Relaxed crystal structures

NiTe2 (Pnnm), relaxed in r2SCAN+rVV10:
{"group": "Pnnm", "cell": {"a": 5.328, "b": 6.469, "c": 3.902}, "sites": [["Ni", "2a", 0, 0, 0], ["Te", "4g", 0.2245, 0.3629, 0]]}

NiTe2 (R-3m), relaxed in r2SCAN+rVV10:
{"group": "R-3m", "cell": {"a": 3.759, "c": 17.416}, "sites": [["Ni", "3a", 0, 0, 0], ["Te", "6c", 0, 0, 0.2557]]}

Ni3Te4 (C2/m), relaxed in r2SCAN+rVV10:
{"group": "I2/m", "cell": {"a": 6.682, "b": 3.941, "c": 10.647, "beta": 89.93}, "sites": [["Ni", "2a", 0, 0, 0], ["Ni", "4i", 0.9876, 0, 0.2524], ["Te", "4i", 0.3354, 0, 0.3706], ["Te", "4i", 0.3416, 0, 0.8769]]}

NiTe2 (Fd-3m), relaxed in r2SCAN+rVV10:
{"group": "Fd-3m", "origin": 2, "cell": {"a": 10.513}, "sites": [["Ni", "16d", 0.5, 0.5, 0.5], ["Te", "32e", 0.2574, 0.2574, 0.2574]]}
